Relaxed surfaces of Cu2BBe3 (R-3m)

Miller indices refer to the conventional cell with roughly a = 4.1 Å, c = 9.8 Å. A slab's termination, or an adsorbate's site, needn't be the most stable one. Unless it was free, the lattice is the bulk crystal's, which may come from another functional.

A (10-11) slab (5 B, 15 Be and 10 Cu atoms), relaxed in PBEsol with the first 13 atoms held:
30
Lattice="4.0552 0 0 -1.8912 3.5872 0 0 0 29.873" pbc="T T F"
Cu 1.261 1.686 11.743
Be 3.246 0.488 12.171
Cu -0.715 2.878 12.6
Be 0.273 1.059 13.872
B 2.3 1.059 13.872
Be 1.355 2.852 13.872
Cu -0.631 2.827 15.144
Be 1.355 1.629 15.572
Cu 3.34 0.431 16.001
Be 1.355 0.406 17.273
B 0.409 2.199 17.273
Be 2.437 2.199 17.273
Cu 3.425 0.38 18.545
Be 1.096 0.572 7.027
Be 2.169 2.351 7.027
B 0.176 2.34 7.171
Cu 3.133 0.556 8.186
Be -0.846 2.957 8.785
Cu 1.175 1.738 9.183
Be -0.802 1.701 10.462
B -1.734 3.492 10.5
Be 0.285 3.503 10.462
Be -0.535 2.769 18.982
Cu 1.451 1.571 19.383
Be -0.527 1.529 20.697
B -1.487 3.344 20.731
Be 0.566 3.34 20.697
Cu 1.534 1.521 21.921
Be 3.515 0.326 22.46
Cu -0.461 2.725 22.619

A (02-21) slab (12 B, 36 Be and 24 Cu atoms), relaxed in PBEsol:
72
Lattice="6.9447 0 0 2.5273 7.9886 0 0 0 24.8413" pbc="T T F"
B 7.076 6.547 7.564
Be 5.305 7.102 7.813
Cu 2.245 1.525 7.884
Be 4.206 3.081 7.879
Be 8.243 5.101 7.899
Cu 3.556 5.428 7.931
Be 8.858 7.059 7.908
Be 6.959 1.108 7.98
Be 7.573 3.078 7.976
Cu 4.592 0.602 8.169
Cu 5.964 4.842 8.184
B 2.437 3.649 8.589
B 3.63 7.589 8.698
Cu 5.799 2.548 9.431
Be 2.799 0.208 9.694
Be 6.295 0.18 9.726
Be 3.5 2.179 9.653
Be 4.16 4.179 9.7
Be 7.594 4.218 9.724
Be 4.728 6.198 9.734
Cu 7.029 6.571 9.719
Cu 1.1 1.852 10.051
Cu 2.401 5.839 10.078
B 4.546 0.7 10.641
B 5.854 4.801 10.654
Cu 2.33 3.656 11.304
Cu 3.585 7.662 11.305
Be 2.821 1.32 11.486
Be 6.29 1.312 11.506
Be 6.93 3.305 11.502
Be 4.091 5.282 11.531
Be 7.595 5.279 11.555
Be 8.218 7.292 11.56
Cu 4.633 2.938 11.715
Cu 5.866 6.918 11.826
B 1.098 1.848 12.393
B 2.375 5.842 12.449
Cu 4.551 0.771 13.016
Cu 5.784 4.752 13.127
Be 2.2 0.397 13.281
Be 2.822 2.411 13.286
Be 6.327 2.407 13.311
Be 3.487 4.385 13.339
Be 4.127 6.378 13.335
Be 7.596 6.369 13.355
Cu 6.832 0.027 13.536
Cu 8.087 4.034 13.537
B 4.563 2.888 14.187
B 5.872 6.99 14.2
Cu 1.071 1.851 14.764
Cu 2.372 5.837 14.79
Cu 3.388 1.118 15.122
Be 5.689 1.492 15.107
Be 2.823 3.471 15.117
Be 6.257 3.51 15.141
Be 4.122 7.51 15.116
Be 7.618 7.481 15.148
Be 6.917 5.511 15.188
Cu 4.618 5.142 15.41
B 6.787 0.101 16.144
B 7.98 4.041 16.252
Cu 4.453 2.848 16.657
Cu 5.825 7.088 16.673
Be 1.559 0.63 16.933
Cu 6.861 2.262 16.911
Be 2.174 2.589 16.943
Be 2.844 4.612 16.865
Be 3.458 6.581 16.861
Be 5.112 0.587 17.029
Be 6.211 4.609 16.962
Cu 8.172 6.165 16.958
B 3.341 1.143 17.277

A (11-20) slab (10 B, 30 Be and 20 Cu atoms), relaxed in PBEsol:
60
Lattice="6.9447 0 0 2.5273 6.802 0 0 0 24.6136" pbc="T T F"
Be 7.586 1.937 7.205
Be 1.886 4.865 7.205
Be 0 0 8.021
Be 4.736 3.401 8
Cu 2.243 0.406 8.154
B 5.893 1.772 8.219
Cu 2.424 2.983 8.184
Cu 7.048 3.819 8.184
B 3.579 5.03 8.219
Cu 7.229 6.396 8.154
Be 4.083 1.635 8.973
Be 5.389 5.167 8.973
Be 0.696 1.655 9.222
Be 8.776 5.147 9.222
Be 3.472 0 10.146
Cu 5.821 0.489 10.22
B 2.417 1.761 10.193
Cu 5.901 2.996 10.24
Be 1.264 3.401 10.24
Cu 3.571 3.806 10.24
B 7.055 5.041 10.193
Cu 3.651 6.313 10.22
Be 4.118 1.705 11.225
Be 5.354 5.097 11.225
Be 0.662 1.689 11.278
Be 8.81 5.113 11.278
Be 0 0 12.307
Cu 2.321 0.393 12.307
B 5.83 1.671 12.307
Cu 2.411 2.947 12.307
Be 4.736 3.401 12.307
Cu 7.061 3.855 12.307
B 3.642 5.131 12.307
Cu 7.151 6.409 12.307
Be 0.662 1.689 13.335
Be 8.81 5.113 13.335
Be 4.118 1.705 13.388
Be 5.354 5.097 13.388
Cu 5.821 0.489 14.394
B 2.417 1.761 14.421
Cu 5.901 2.996 14.373
Be 1.264 3.401 14.373
Cu 3.571 3.806 14.373
B 7.055 5.041 14.421
Cu 3.651 6.313 14.394
Be 3.472 0 14.467
Be 0.696 1.655 15.392
Be 8.776 5.147 15.392
Be 4.083 1.635 15.64
Be 5.389 5.167 15.64
B 5.893 1.772 16.395
Cu 2.424 2.983 16.429
Cu 7.048 3.819 16.429
B 3.579 5.03 16.395
Cu 2.243 0.406 16.46
Cu 7.229 6.396 16.46
Be 0 0 16.593
Be 4.736 3.401 16.614
Be 7.586 1.937 17.409
Be 1.886 4.865 17.409

A (11-23) slab (12 B, 36 Be and 24 Cu atoms), relaxed in PBEsol:
72
Lattice="7.1797 0 0 2.1364 7.824 0 0 0 24.7088" pbc="T T F"
Be 0.751 1.083 7.255
Be 2.744 3.406 7.82
Cu 5.143 3.85 7.848
Be 3.979 7.239 7.844
Be 5.974 1.469 7.877
Be 7.115 5.312 7.879
Cu 6.346 7.677 7.874
B 2.486 1.292 8.009
B 3.498 5.219 8.126
Cu 8.832 7.003 8.119
Cu 7.554 3.038 8.223
Be 4.117 1.972 8.767
Be 5.25 5.88 8.787
Cu 1.634 4.808 9.389
B 7.078 6.372 9.544
Cu 0.52 0.881 9.576
Be 5.377 0.515 9.686
Be 2.243 2.458 9.688
B 5.854 2.469 9.66
Be 6.443 4.437 9.687
Be 3.367 6.359 9.706
Cu 2.893 0.153 9.948
Cu 3.946 4.039 10.015
Be 7.616 2.968 10.586
Be 8.72 6.873 10.57
Cu 4.077 1.87 11.255
Cu 5.139 5.785 11.262
Be 6.857 7.34 11.408
B 3.304 7.374 11.428
Be 1.66 1.511 11.488
B 2.192 3.445 11.509
Be 5.789 3.495 11.463
Be 2.731 5.423 11.504
Cu 6.445 1.126 11.725
Cu 7.571 5.035 11.679
Be 2.916 0.045 12.32
Be 3.955 3.96 12.389
Cu 7.607 2.879 12.984
Cu 8.616 6.794 13.03
Be 1.083 0.51 13.246
B 4.68 0.56 13.2
Be 5.212 2.494 13.221
Be 6.277 6.406 13.204
Be 2.151 4.489 13.301
B 5.704 4.455 13.281
Cu 3.869 6.044 13.447
Cu 2.794 2.135 13.454
Be 6.435 1.037 14.122
Be 7.468 4.956 14.139
Cu 5.061 7.79 14.694
Cu 3.979 3.852 14.76
B 1.017 1.537 15.049
Be 4.628 1.547 15.021
Be 1.494 3.491 15.023
Be 5.641 5.47 15.003
Be 2.565 7.392 15.022
Cu 6.352 3.124 15.133
B 1.929 5.458 15.165
Cu 7.374 7.021 15.32
Be 2.754 2.033 15.941
Be 3.758 5.949 15.922
Cu 6.497 0.967 16.486
Cu 7.356 4.826 16.59
B 5.51 6.61 16.583
B 4.386 2.713 16.699
Be 0.898 2.536 16.831
Cu 2.662 4.152 16.835
Be 1.893 6.517 16.83
Cu 1.728 0.155 16.861
Be 4.128 0.599 16.888
Be 5.028 4.59 16.865
Be 6.121 2.922 17.454
